Relaxed structures from a DFT study of gaseous Cu(OtBu); name: (tert-butoxo)copper

They can include metastable forms and fragments. An ion may have rearranged or come apart. Learned potentials proposed many of the starting structures.

The neutral form of Cu(OtBu) (4 C, 1 Cu, 9 H and 1 O atoms, singlet), relaxed in ωB97X-D3(BJ):
15
pbc="F F F"
Cu 0.366 -1.636 2.385
C -1.144 -0.803 -0.32
C -0.006 0.068 0.233
C -0.278 1.544 -0.092
C 1.33 -0.363 -0.39
O 0.051 -0.03 1.639
H -0.948 -1.867 -0.095
H -2.095 -0.522 0.158
H -1.253 -0.702 -1.413
H -1.225 1.859 0.37
H -0.34 1.717 -1.18
H 0.528 2.17 0.32
H 1.338 -0.241 -1.486
H 1.525 -1.427 -0.166
H 2.152 0.232 0.038

The cation of Cu(OtBu) (4 C, 1 Cu, 9 H and 1 O atoms, charge +1, doublet), relaxed in ωB97X-D3(BJ):
15
pbc="F F F"
Cu 0.973 -1.409 2.43
C -1.224 -0.782 -0.377
C -0.037 0.066 0.197
C -0.289 1.556 -0.065
C 1.307 -0.431 -0.33
O -0.156 -0.172 1.568
H -1.081 -1.853 -0.173
H -2.181 -0.444 0.04
H -1.217 -0.62 -1.466
H -1.254 1.868 0.36
H -0.3 1.736 -1.15
H 0.512 2.162 0.383
H 1.379 -0.303 -1.42
H 1.433 -1.511 -0.125
H 2.134 0.136 0.127

The anion of Cu(OtBu) (4 C, 1 Cu, 9 H and 1 O atoms, charge -1, doublet), relaxed in ωB97X-D3(BJ):
15
pbc="F F F"
Cu 0.381 -1.698 2.516
C -1.144 -0.797 -0.335
C -0.005 0.067 0.249
C -0.277 1.547 -0.096
C 1.327 -0.359 -0.408
O 0.057 -0.056 1.627
H -0.959 -1.858 -0.097
H -2.099 -0.51 0.137
H -1.242 -0.689 -1.432
H -1.225 1.863 0.372
H -0.341 1.725 -1.185
H 0.529 2.173 0.32
H 1.318 -0.235 -1.508
H 1.531 -1.416 -0.171
H 2.15 0.243 0.011
